Relaxed structures from a DFT study of IrH(PF3)4 adsorbed on Si-terminated IrSi(011) (axes b < a < c) precovered with 5.1 Cl per nm²

They can include metastable forms and reference structures, such as a clean host or a free molecule. Learned potentials proposed many of the starting structures, and made any amorphous part.

A slab (Cl8Ir48Si48), relaxed in rev-vdW-DF2 with the first 48 atoms held:
104
Lattice="13.176 0 0 -5.5698 11.9409 0 0 0 22.5" pbc="T T F"
Si 6.923 2.416 6
Si -0.296 2.818 6
Si 2.237 5.401 6
Si 8.194 5.803 6
Si -2.449 8.386 6
Si 3.507 8.788 6
Si 6.04 11.371 6
Si -1.179 11.774 6
Ir 0.398 0.6 6.788
Ir 4.62 2.107 6.788
Ir 8.888 3.585 6.788
Ir -0.066 5.092 6.788
Ir 4.201 6.571 6.788
Ir 8.423 8.078 6.788
Ir -0.485 9.556 6.788
Ir 3.737 11.063 6.788
Ir 6.696 0.194 7.05
Ir 10.963 1.672 7.05
Ir 2.009 3.179 7.05
Ir 6.277 4.657 7.05
Ir -2.677 6.164 7.05
Ir 1.59 7.643 7.05
Ir 5.812 9.15 7.05
Ir -3.096 10.628 7.05
Si 2.703 0.961 7.837
Si 8.66 1.364 7.837
Si 11.193 3.947 7.837
Si 3.973 4.349 7.837
Si 6.506 6.932 7.837
Si -0.713 7.334 7.837
Si 1.82 9.917 7.837
Si 7.777 10.319 7.837
Si 12.434 0.724 8.916
Si 5.215 1.126 8.916
Si 7.747 3.709 8.916
Si 0.528 4.111 8.916
Si 3.061 6.694 8.916
Si 9.018 7.096 8.916
Si -1.625 9.68 8.916
Si 4.331 10.082 8.916
Ir 10.131 0.415 9.704
Ir 1.222 1.894 9.704
Ir 5.444 3.401 9.704
Ir 9.712 4.879 9.704
Ir 0.758 6.386 9.704
Ir 5.025 7.864 9.704
Ir -3.929 9.371 9.704
Ir 0.339 10.849 9.704
Ir 7.51 1.504 9.883
Ir -1.37 2.964 9.883
Ir 2.824 4.489 9.883
Ir 7.12 5.95 9.883
Ir -1.863 7.475 9.883
Ir 2.433 8.935 9.883
Ir 6.627 10.46 9.883
Ir -2.253 11.92 9.883
Si 3.503 2.273 10.717
Si 9.51 2.643 10.716
Si -1.183 5.258 10.717
Si 4.824 5.628 10.716
Si 7.306 8.243 10.717
Si 0.137 8.613 10.716
Si 2.62 11.228 10.717
Si -4.549 11.599 10.716
Si 0.146 2.115 11.927
Si 6.1 2.519 11.928
Si 8.636 5.1 11.928
Si 1.414 5.504 11.928
Si 3.949 8.085 11.927
Si -3.273 8.489 11.928
Si -0.737 11.071 11.928
Si 5.217 11.475 11.928
Ir 6.866 0.293 12.507
Ir 10.981 1.868 12.506
Ir 2.179 3.279 12.507
Ir 6.295 4.853 12.506
Ir -2.507 6.264 12.507
Ir 1.608 7.838 12.506
Ir 5.983 9.249 12.507
Ir -3.078 10.824 12.506
Ir 4.178 1.333 12.73
Ir 8.374 2.857 12.73
Ir -0.509 4.318 12.73
Ir 3.687 5.842 12.73
Ir 7.981 7.304 12.73
Ir -0.999 8.827 12.73
Ir 3.294 10.289 12.73
Ir 7.49 11.812 12.73
Si 9.08 0.639 13.592
Si 1.869 1.035 13.592
Si 4.393 3.624 13.592
Si 10.358 4.02 13.592
Si -0.293 6.609 13.592
Si 5.672 7.005 13.592
Si 8.196 9.594 13.592
Si 0.986 9.991 13.592
Cl 9.34 0.567 15.641
Cl 1.693 1.24 15.641
Cl 4.65 3.552 15.642
Cl 10.184 4.224 15.642
Cl -0.036 6.539 15.642
Cl 5.497 7.211 15.641
Cl 8.456 9.524 15.641
Cl 0.811 10.196 15.641

A slab (Cl8Ir48Si48), relaxed in rev-vdW-DF2 with the first 48 atoms held:
104
Lattice="13.176 0 0 -5.5698 11.9409 0 0 0 22.5" pbc="T T F"
Si 6.923 2.416 6
Si -0.296 2.818 6
Si 2.237 5.401 6
Si 8.194 5.803 6
Si -2.449 8.386 6
Si 3.507 8.788 6
Si 6.04 11.371 6
Si -1.179 11.774 6
Ir 0.398 0.6 6.788
Ir 4.62 2.107 6.788
Ir 8.888 3.585 6.788
Ir -0.066 5.092 6.788
Ir 4.201 6.571 6.788
Ir 8.423 8.078 6.788
Ir -0.485 9.556 6.788
Ir 3.737 11.063 6.788
Ir 6.696 0.194 7.05
Ir 10.963 1.672 7.05
Ir 2.009 3.179 7.05
Ir 6.277 4.657 7.05
Ir -2.677 6.164 7.05
Ir 1.59 7.643 7.05
Ir 5.812 9.15 7.05
Ir -3.096 10.628 7.05
Si 2.703 0.961 7.837
Si 8.66 1.364 7.837
Si 11.193 3.947 7.837
Si 3.973 4.349 7.837
Si 6.506 6.932 7.837
Si -0.713 7.334 7.837
Si 1.82 9.917 7.837
Si 7.777 10.319 7.837
Si 12.434 0.724 8.916
Si 5.215 1.126 8.916
Si 7.747 3.709 8.916
Si 0.528 4.111 8.916
Si 3.061 6.694 8.916
Si 9.018 7.096 8.916
Si -1.625 9.68 8.916
Si 4.331 10.082 8.916
Ir 10.131 0.415 9.704
Ir 1.222 1.894 9.704
Ir 5.444 3.401 9.704
Ir 9.712 4.879 9.704
Ir 0.758 6.386 9.704
Ir 5.025 7.864 9.704
Ir -3.929 9.371 9.704
Ir 0.339 10.849 9.704
Ir 7.51 1.504 9.883
Ir -1.37 2.964 9.883
Ir 2.824 4.489 9.883
Ir 7.12 5.949 9.883
Ir -1.863 7.474 9.883
Ir 2.433 8.935 9.883
Ir 6.627 10.46 9.883
Ir -2.253 11.92 9.883
Si 3.503 2.272 10.717
Si 9.51 2.642 10.716
Si -1.184 5.258 10.716
Si 4.825 5.627 10.716
Si 7.306 8.243 10.717
Si 0.137 8.613 10.716
Si 2.62 11.228 10.715
Si -4.55 11.598 10.716
Si 0.143 2.11 11.928
Si 6.096 2.514 11.927
Si 8.633 5.096 11.928
Si 1.41 5.499 11.927
Si 3.947 8.081 11.927
Si -3.276 8.485 11.928
Si -0.741 11.066 11.928
Si 5.213 11.47 11.927
Ir 6.863 0.288 12.504
Ir 10.977 1.864 12.505
Ir 2.176 3.273 12.504
Ir 6.291 4.849 12.508
Ir -2.51 6.259 12.506
Ir 1.606 7.833 12.504
Ir 5.979 9.244 12.506
Ir -3.082 10.819 12.505
Ir 4.175 1.328 12.729
Ir 8.37 2.852 12.729
Ir -0.512 4.313 12.729
Ir 3.684 5.837 12.727
Ir 7.978 7.299 12.729
Ir -1.002 8.822 12.729
Ir 3.291 10.283 12.729
Ir 7.487 11.808 12.729
Si 9.076 0.633 13.591
Si 1.865 1.031 13.592
Si 4.388 3.618 13.592
Si 10.355 4.016 13.592
Si -0.295 6.604 13.591
Si 5.668 7.002 13.592
Si 8.193 9.59 13.592
Si 0.983 9.985 13.591
Cl 9.333 0.561 15.64
Cl 1.692 1.232 15.641
Cl 4.644 3.548 15.643
Cl 10.182 4.217 15.641
Cl -0.037 6.53 15.64
Cl 5.493 7.202 15.642
Cl 8.449 9.516 15.641
Cl 0.809 10.187 15.641

A slab (Cl8F12HIr49P4Si48), relaxed in rev-vdW-DF2 with the first 48 atoms held:
122
Lattice="13.176 0 0 -5.5698 11.9409 0 0 0 30" pbc="T T F"
Si 6.923 2.416 6
Si -0.296 2.818 6
Si 2.237 5.401 6
Si 8.194 5.803 6
Si -2.449 8.386 6
Si 3.507 8.788 6
Si 6.04 11.371 6
Si -1.179 11.774 6
Ir 0.398 0.6 6.788
Ir 4.62 2.107 6.788
Ir 8.888 3.585 6.788
Ir -0.066 5.092 6.788
Ir 4.201 6.571 6.788
Ir 8.423 8.078 6.788
Ir -0.485 9.556 6.788
Ir 3.737 11.063 6.788
Ir 6.696 0.194 7.05
Ir 10.963 1.672 7.05
Ir 2.009 3.179 7.05
Ir 6.277 4.657 7.05
Ir -2.677 6.164 7.05
Ir 1.59 7.643 7.05
Ir 5.812 9.15 7.05
Ir -3.096 10.628 7.05
Si 2.703 0.961 7.837
Si 8.66 1.364 7.837
Si 11.193 3.947 7.837
Si 3.973 4.349 7.837
Si 6.506 6.932 7.837
Si -0.713 7.334 7.837
Si 1.82 9.917 7.837
Si 7.777 10.319 7.837
Si 12.434 0.724 8.916
Si 5.215 1.126 8.916
Si 7.747 3.709 8.916
Si 0.528 4.111 8.916
Si 3.061 6.694 8.916
Si 9.018 7.096 8.916
Si -1.625 9.68 8.916
Si 4.331 10.082 8.916
Ir 10.131 0.415 9.704
Ir 1.222 1.894 9.704
Ir 5.444 3.401 9.704
Ir 9.712 4.879 9.704
Ir 0.758 6.386 9.704
Ir 5.025 7.864 9.704
Ir -3.929 9.371 9.704
Ir 0.339 10.849 9.704
Ir 7.511 1.505 9.886
Ir -1.37 2.963 9.882
Ir 2.823 4.488 9.881
Ir 7.121 5.95 9.882
Ir -1.862 7.476 9.885
Ir 2.432 8.934 9.881
Ir 6.627 10.46 9.882
Ir -2.253 11.921 9.887
Si 3.51 2.267 10.72
Si 9.508 2.644 10.718
Si -1.191 5.262 10.713
Si 4.828 5.626 10.707
Si 7.313 8.24 10.716
Si 0.126 8.62 10.723
Si 2.614 11.232 10.715
Si -4.542 11.593 10.718
Si 0.139 2.109 11.918
Si 6.098 2.508 11.934
Si 8.636 5.101 11.932
Si 1.407 5.494 11.912
Si 3.949 8.08 11.917
Si -3.269 8.488 11.938
Si -0.745 11.063 11.941
Si 5.213 11.475 11.922
Ir 6.859 0.278 12.52
Ir 10.974 1.866 12.508
Ir 2.176 3.273 12.492
Ir 6.291 4.848 12.502
Ir -2.506 6.263 12.52
Ir 1.611 7.832 12.483
Ir 5.979 9.246 12.489
Ir -3.084 10.816 12.53
Ir 4.173 1.331 12.746
Ir 8.37 2.855 12.732
Ir -0.516 4.306 12.712
Ir 3.682 5.838 12.71
Ir 7.979 7.304 12.739
Ir 3.299 10.283 12.717
Ir 7.483 11.811 12.718
Ir -0.993 8.82 12.759
Si 9.073 0.633 13.594
Si 1.856 1.038 13.588
Si 4.383 3.63 13.587
Si 10.356 4.019 13.595
Si -0.273 6.588 13.584
Si 5.665 7 13.584
Si 8.178 9.598 13.593
Si 1.005 9.971 13.599
Cl 9.339 0.566 15.642
Cl 1.589 1.331 15.623
Cl 4.559 3.678 15.641
Cl 10.2 4.234 15.645
Cl 0.177 6.35 15.587
Cl 5.456 7.228 15.626
Cl 8.198 9.634 15.661
Cl 1.073 9.978 15.666
F -1.943 8.621 16.278
F 4.948 0.618 16.429
H -2.928 11.125 17.282
P -2.091 8.756 17.841
P 4.825 0.39 17.981
F -3.301 7.755 18.008
F 6.359 0.259 18.333
F -0.948 7.768 18.293
F 4.658 1.902 18.403
Ir -2.193 10.804 18.703
F 7.711 10.761 19.007
F 0.936 1.029 19.079
P -4.158 11.516 19.466
F 0.072 9.441 20.7
P -1.185 10.381 20.673
F -4.458 11.58 21.013
F -0.591 11.585 21.491
F -2.01 9.703 21.824

A slab (Cl8F12HIr49P4Si48), relaxed in rev-vdW-DF2 with the first 48 atoms held:
122
Lattice="13.176 0 0 -5.5698 11.9409 0 0 0 30" pbc="T T F"
Si 6.923 2.416 6
Si -0.296 2.818 6
Si 2.237 5.401 6
Si 8.194 5.803 6
Si -2.449 8.386 6
Si 3.507 8.788 6
Si 6.04 11.371 6
Si -1.179 11.774 6
Ir 0.398 0.6 6.788
Ir 4.62 2.107 6.788
Ir 8.888 3.585 6.788
Ir -0.066 5.092 6.788
Ir 4.201 6.571 6.788
Ir 8.423 8.078 6.788
Ir -0.485 9.556 6.788
Ir 3.737 11.063 6.788
Ir 6.696 0.194 7.05
Ir 10.963 1.672 7.05
Ir 2.009 3.179 7.05
Ir 6.277 4.657 7.05
Ir -2.677 6.164 7.05
Ir 1.59 7.643 7.05
Ir 5.812 9.15 7.05
Ir -3.096 10.628 7.05
Si 2.703 0.961 7.837
Si 8.66 1.364 7.837
Si 11.193 3.947 7.837
Si 3.973 4.349 7.837
Si 6.506 6.932 7.837
Si -0.713 7.334 7.837
Si 1.82 9.917 7.837
Si 7.777 10.319 7.837
Si 12.434 0.724 8.916
Si 5.215 1.126 8.916
Si 7.747 3.709 8.916
Si 0.528 4.111 8.916
Si 3.061 6.694 8.916
Si 9.018 7.096 8.916
Si -1.625 9.68 8.916
Si 4.331 10.082 8.916
Ir 10.131 0.415 9.704
Ir 1.222 1.894 9.704
Ir 5.444 3.401 9.704
Ir 9.712 4.879 9.704
Ir 0.758 6.386 9.704
Ir 5.025 7.864 9.704
Ir -3.929 9.371 9.704
Ir 0.339 10.849 9.704
Ir 7.51 1.504 9.883
Ir -1.37 2.965 9.884
Ir 2.824 4.49 9.882
Ir 7.12 5.949 9.883
Ir -1.863 7.474 9.883
Ir 2.433 8.935 9.884
Ir 6.627 10.46 9.883
Ir -2.253 11.92 9.882
Si 3.503 2.274 10.711
Si 9.512 2.641 10.717
Si -1.182 5.256 10.719
Si 4.823 5.628 10.717
Si 7.305 8.243 10.716
Si 0.139 8.612 10.717
Si 2.62 11.228 10.717
Si -4.551 11.599 10.713
Si 0.14 2.112 11.929
Si 6.098 2.516 11.925
Si 8.632 5.096 11.925
Si 1.408 5.5 11.93
Si 3.945 8.081 11.929
Si -3.278 8.481 11.926
Si -0.738 11.063 11.925
Si 5.212 11.471 11.93
Ir 6.863 0.289 12.505
Ir 10.977 1.864 12.513
Ir 2.176 3.272 12.503
Ir 6.291 4.85 12.505
Ir -2.51 6.259 12.505
Ir 1.605 7.834 12.509
Ir 5.978 9.245 12.507
Ir -3.08 10.815 12.495
Ir 4.178 1.327 12.718
Ir 8.369 2.852 12.725
Ir -0.513 4.314 12.736
Ir 3.683 5.837 12.73
Ir 7.976 7.298 12.729
Ir -1.004 8.821 12.728
Ir 3.29 10.284 12.732
Ir 7.487 11.806 12.729
Si 9.074 0.635 13.594
Si 1.873 1.025 13.569
Si 4.39 3.616 13.591
Si 10.35 4.019 13.592
Si -0.297 6.606 13.597
Si 5.667 7.002 13.594
Si 8.195 9.589 13.59
Si 0.98 9.987 13.594
Cl 9.306 0.577 15.647
Cl 1.773 1.2 15.626
Cl 4.657 3.533 15.637
Cl 10.114 4.255 15.631
Cl -0.05 6.54 15.648
Cl 5.496 7.204 15.644
Cl 8.465 9.512 15.639
Cl 0.784 10.203 15.641
F -0.389 3.291 17.22
F 12.259 0.295 17.251
F 1.839 4.064 17.63
F 4.05 0.96 18.178
F -2.823 10.897 18.211
P 0.664 3.341 18.392
P 12.683 0.17 18.756
F 7.321 10.556 18.814
P 2.903 0.293 19.031
F 0.109 4.617 19.136
F 11.252 0.239 19.399
Ir 1.12 1.512 19.578
H 2.282 2.49 20.19
F -1.745 11.685 20.187
P 0.491 1.464 21.713
F 12.485 0.534 22.184
F 0.019 2.8 22.405
F 1.559 1.053 22.797

A slab (Cl8F12HIr49P4Si48), relaxed in rev-vdW-DF2 with the first 48 atoms held:
122
Lattice="13.176 0 0 -5.5698 11.9409 0 0 0 30" pbc="T T F"
Si 6.923 2.416 6
Si -0.296 2.818 6
Si 2.237 5.401 6
Si 8.194 5.803 6
Si -2.449 8.386 6
Si 3.507 8.788 6
Si 6.04 11.371 6
Si -1.179 11.774 6
Ir 0.398 0.6 6.788
Ir 4.62 2.107 6.788
Ir 8.888 3.585 6.788
Ir -0.066 5.092 6.788
Ir 4.201 6.571 6.788
Ir 8.423 8.078 6.788
Ir -0.485 9.556 6.788
Ir 3.737 11.063 6.788
Ir 6.696 0.194 7.05
Ir 10.963 1.672 7.05
Ir 2.009 3.179 7.05
Ir 6.277 4.657 7.05
Ir -2.677 6.164 7.05
Ir 1.59 7.643 7.05
Ir 5.812 9.15 7.05
Ir -3.096 10.628 7.05
Si 2.703 0.961 7.837
Si 8.66 1.364 7.837
Si 11.193 3.947 7.837
Si 3.973 4.349 7.837
Si 6.506 6.932 7.837
Si -0.713 7.334 7.837
Si 1.82 9.917 7.837
Si 7.777 10.319 7.837
Si 12.434 0.724 8.916
Si 5.215 1.126 8.916
Si 7.747 3.709 8.916
Si 0.528 4.111 8.916
Si 3.061 6.694 8.916
Si 9.018 7.096 8.916
Si -1.625 9.68 8.916
Si 4.331 10.082 8.916
Ir 10.131 0.415 9.704
Ir 1.222 1.894 9.704
Ir 5.444 3.401 9.704
Ir 9.712 4.879 9.704
Ir 0.758 6.386 9.704
Ir 5.025 7.864 9.704
Ir -3.929 9.371 9.704
Ir 0.339 10.849 9.704
Ir 2.822 4.492 9.884
Ir 7.127 5.959 9.887
Ir -1.858 7.479 9.911
Ir 2.429 8.956 9.885
Ir 6.637 10.465 9.879
Ir 3.326 0.006 9.999
Ir 7.535 1.517 9.964
Ir -1.364 2.982 9.956
Si 3.507 2.309 10.734
Si 4.84 5.629 10.705
Si 7.315 8.24 10.719
Si 0.099 8.629 10.736
Si 2.62 11.24 10.738
Si 9.551 2.659 10.765
Si -1.235 5.294 10.79
Si -4.542 11.601 10.754
Si -0.74 11.041 11.848
Si 0.165 2.151 11.909
Si 6.095 2.553 11.889
Si 8.668 5.132 11.927
Si 1.393 5.473 11.906
Si 3.939 8.086 11.889
Si -3.274 8.465 11.887
Si 5.249 11.519 11.881
Ir 1.613 7.82 12.423
Ir 2.187 3.275 12.53
Ir 6.301 4.88 12.523
Ir 5.953 9.271 12.455
Ir 6.798 0.303 12.613
Ir 11.044 1.903 12.619
Ir -3.042 10.747 12.636
Ir 8.355 2.883 12.723
Ir 3.664 5.846 12.687
Ir -2.52 6.292 12.669
Ir 3.312 10.302 12.732
Ir 7.522 11.83 12.744
Ir 4.171 1.333 12.794
Ir -0.52 4.347 12.782
Ir 7.964 7.334 12.767
Ir -0.927 8.842 12.903
Si 9.062 0.649 13.471
Si 1.87 1.069 13.631
Si 4.385 3.688 13.601
Si -0.211 6.608 13.629
Si 5.622 7.03 13.561
Si 8.068 9.598 13.623
Si 10.282 4.064 13.723
Si 1.115 9.874 13.657
Cl 5.522 0.618 14.705
F 11.418 1.377 14.771
Cl -2.219 9.756 14.758
P 9.575 1.255 15.634
H 8.222 3.609 15.551
Cl 0.341 6.501 15.636
Cl 5.237 7.312 15.583
Cl 1.809 1.109 15.703
Cl 4.558 3.739 15.67
F 8.225 6.43 15.67
Cl 1.448 9.812 15.705
Cl 7.837 9.762 15.685
F -0.098 3.485 15.851
Ir 9.725 3.591 16.193
F -2.651 6.861 16.182
F 8.119 0.93 16.314
P 9.414 5.809 16.463
F 10.333 0.24 16.588
P -1.267 3.403 16.874
F -0.872 2.095 17.633
F -0.771 4.451 17.933
F 9.005 6.283 17.902
P 8.8 3.048 18.211
F 7.244 3.068 18.318
F 9.106 1.663 18.866
F 9.152 3.964 19.435

A slab (Cl8F12HIr49P4Si48), relaxed in rev-vdW-DF2 with the first 48 atoms held:
122
Lattice="13.176 0 0 -5.5698 11.9409 0 0 0 30" pbc="T T F"
Si 6.923 2.416 6
Si -0.296 2.818 6
Si 2.237 5.401 6
Si 8.194 5.803 6
Si -2.449 8.386 6
Si 3.507 8.788 6
Si 6.04 11.371 6
Si -1.179 11.774 6
Ir 0.398 0.6 6.788
Ir 4.62 2.107 6.788
Ir 8.888 3.585 6.788
Ir -0.066 5.092 6.788
Ir 4.201 6.571 6.788
Ir 8.423 8.078 6.788
Ir -0.485 9.556 6.788
Ir 3.737 11.063 6.788
Ir 6.696 0.194 7.05
Ir 10.963 1.672 7.05
Ir 2.009 3.179 7.05
Ir 6.277 4.657 7.05
Ir -2.677 6.164 7.05
Ir 1.59 7.643 7.05
Ir 5.812 9.15 7.05
Ir -3.096 10.628 7.05
Si 2.703 0.961 7.837
Si 8.66 1.364 7.837
Si 11.193 3.947 7.837
Si 3.973 4.349 7.837
Si 6.506 6.932 7.837
Si -0.713 7.334 7.837
Si 1.82 9.917 7.837
Si 7.777 10.319 7.837
Si 12.434 0.724 8.916
Si 5.215 1.126 8.916
Si 7.747 3.709 8.916
Si 0.528 4.111 8.916
Si 3.061 6.694 8.916
Si 9.018 7.096 8.916
Si -1.625 9.68 8.916
Si 4.331 10.082 8.916
Ir 10.131 0.415 9.704
Ir 1.222 1.894 9.704
Ir 5.444 3.401 9.704
Ir 9.712 4.879 9.704
Ir 0.758 6.386 9.704
Ir 5.025 7.864 9.704
Ir -3.929 9.371 9.704
Ir 0.339 10.849 9.704
Ir 7.51 1.504 9.881
Ir -1.369 2.965 9.883
Ir 2.824 4.49 9.883
Ir 7.12 5.949 9.882
Ir -1.863 7.474 9.882
Ir 2.433 8.935 9.884
Ir 6.628 10.46 9.885
Ir -2.254 11.919 9.882
Si 3.5 2.274 10.713
Si 9.514 2.641 10.709
Si -1.182 5.257 10.716
Si 4.821 5.63 10.716
Si 7.301 8.246 10.717
Si 0.14 8.611 10.716
Si 2.625 11.224 10.717
Si -4.554 11.6 10.72
Si 0.141 2.106 11.932
Si 6.091 2.515 11.922
Si 8.634 5.098 11.922
Si 1.411 5.499 11.929
Si 3.949 8.083 11.934
Si -3.275 8.483 11.922
Si -0.744 11.06 11.922
Si 5.217 11.465 11.935
Ir 6.856 0.287 12.486
Ir 10.972 1.858 12.508
Ir 2.175 3.272 12.506
Ir 6.291 4.848 12.498
Ir -2.507 6.258 12.504
Ir 1.607 7.834 12.51
Ir 5.981 9.241 12.523
Ir -3.081 10.819 12.501
Ir 4.173 1.325 12.722
Ir 8.365 2.857 12.711
Ir -0.512 4.311 12.729
Ir 3.685 5.838 12.734
Ir 7.98 7.295 12.72
Ir -1.003 8.819 12.726
Ir 3.289 10.287 12.742
Ir 7.49 11.804 12.742
Si 9.057 0.645 13.576
Si 1.87 1.03 13.595
Si 4.39 3.616 13.59
Si 10.353 4.012 13.59
Si -0.294 6.602 13.594
Si 5.676 6.993 13.593
Si 8.205 9.581 13.593
Si 0.976 9.989 13.59
Cl 9.109 0.728 15.64
Cl 1.735 1.218 15.648
Cl 4.671 3.524 15.635
Cl 10.166 4.235 15.635
Cl -0.037 6.536 15.643
Cl 8.578 9.428 15.621
Cl 0.749 10.216 15.633
Cl 5.588 7.122 15.653
F 6.394 11.498 16.676
F 3.943 9.67 16.829
F 11.867 1.776 17.569
P 11.779 0.283 18.064
P 3.913 9.748 18.395
F 6.964 0.204 18.499
F 0.092 0.163 18.574
F 8.201 2.248 18.565
F 2.459 9.205 18.63
F 4.708 8.43 18.707
P 8.195 0.832 19.258
Ir 4.542 11.65 19.424
H 10.574 1.083 20.189
F 7.452 1.27 20.577
P 5.048 10.763 21.402
F 4.789 9.233 21.685
F 6.533 10.844 21.923
F 4.36 11.359 22.688

A slab (Cl8F12HIr49P4Si48), relaxed in rev-vdW-DF2 with the first 48 atoms held:
122
Lattice="13.176 0 0 -5.5698 11.9409 0 0 0 27.5" pbc="T T F"
Si 6.923 2.416 6
Si -0.296 2.818 6
Si 2.237 5.401 6
Si 8.194 5.803 6
Si -2.449 8.386 6
Si 3.507 8.788 6
Si 6.04 11.371 6
Si -1.179 11.774 6
Ir 0.398 0.6 6.788
Ir 4.62 2.107 6.788
Ir 8.888 3.585 6.788
Ir -0.066 5.092 6.788
Ir 4.201 6.571 6.788
Ir 8.423 8.078 6.788
Ir -0.485 9.556 6.788
Ir 3.737 11.063 6.788
Ir 6.696 0.194 7.05
Ir 10.963 1.672 7.05
Ir 2.009 3.179 7.05
Ir 6.277 4.657 7.05
Ir -2.677 6.164 7.05
Ir 1.59 7.643 7.05
Ir 5.812 9.15 7.05
Ir -3.096 10.628 7.05
Si 2.703 0.961 7.837
Si 8.66 1.364 7.837
Si 11.193 3.947 7.837
Si 3.973 4.349 7.837
Si 6.506 6.932 7.837
Si -0.713 7.334 7.837
Si 1.82 9.917 7.837
Si 7.777 10.319 7.837
Si 12.434 0.724 8.916
Si 5.215 1.126 8.916
Si 7.747 3.709 8.916
Si 0.528 4.111 8.916
Si 3.061 6.694 8.916
Si 9.018 7.096 8.916
Si -1.625 9.68 8.916
Si 4.331 10.082 8.916
Ir 10.131 0.415 9.704
Ir 1.222 1.894 9.704
Ir 5.444 3.401 9.704
Ir 9.712 4.879 9.704
Ir 0.758 6.386 9.704
Ir 5.025 7.864 9.704
Ir -3.929 9.371 9.704
Ir 0.339 10.849 9.704
Ir 7.523 1.518 9.892
Ir -1.376 2.975 9.891
Ir 2.827 4.49 9.88
Ir 7.121 5.955 9.896
Ir -1.853 7.471 9.949
Ir 2.437 8.93 9.872
Ir 6.63 10.452 9.886
Ir -2.254 11.919 9.886
Si 3.509 2.273 10.705
Si 9.509 2.645 10.742
Si 4.835 5.615 10.723
Si 7.33 8.22 10.74
Si 0.16 8.616 10.706
Si 2.616 11.236 10.695
Si -4.549 11.6 10.717
Si -1.171 5.248 10.761
Si 0.129 2.128 11.922
Si 6.113 2.53 11.93
Si 8.596 5.087 11.879
Si 1.407 5.486 11.915
Si 3.951 8.057 11.909
Si -3.29 8.498 11.881
Si -0.737 11.083 11.923
Si 5.22 11.446 11.9
Ir 6.876 0.295 12.504
Ir 10.982 1.835 12.519
Ir 2.167 3.26 12.491
Ir 1.608 7.829 12.497
Ir 5.981 9.227 12.477
Ir -3.081 10.817 12.507
Ir 6.283 4.855 12.554
Ir -2.571 6.271 12.591
Ir 4.188 1.34 12.72
Ir 3.674 5.83 12.722
Ir -1.012 8.831 12.69
Ir 3.286 10.25 12.678
Ir 7.484 11.819 12.727
Ir 8.382 2.851 12.797
Ir -0.524 4.328 12.794
Ir 7.974 7.34 12.862
Si 9.103 0.569 13.555
Si 1.885 1.021 13.575
Si 4.356 3.621 13.596
Si 10.372 3.927 13.597
Si -0.253 6.636 13.557
Si 5.64 7.021 13.618
Si 8.169 9.657 13.622
Si 0.981 9.987 13.562
Cl 9.488 6.693 14.749
Cl 9.506 0.135 15.571
Cl 1.962 1.031 15.648
F 0.063 3.542 15.62
Cl -0.019 6.7 15.625
Cl 5.28 7.339 15.641
Cl 0.777 10.219 15.615
Cl 4.354 3.65 15.678
F 7.308 4.863 15.697
Cl 8.202 9.731 15.696
F 7.385 2.459 15.788
H 10.261 2.349 16.182
P 7.971 3.713 16.505
P -0.781 3.534 16.933
Ir 10.158 3.717 17.051
F -0.291 2.157 17.501
F 7.015 3.744 17.751
F 0.086 4.483 17.825
F 8.659 6.586 17.842
F -2.145 6.929 17.784
P 9.996 5.789 18.032
F 10.239 0.921 18.794
P 10.008 2.466 18.918
F 10.042 5.796 19.608
F 8.674 2.448 19.746
F 11.01 2.764 20.095
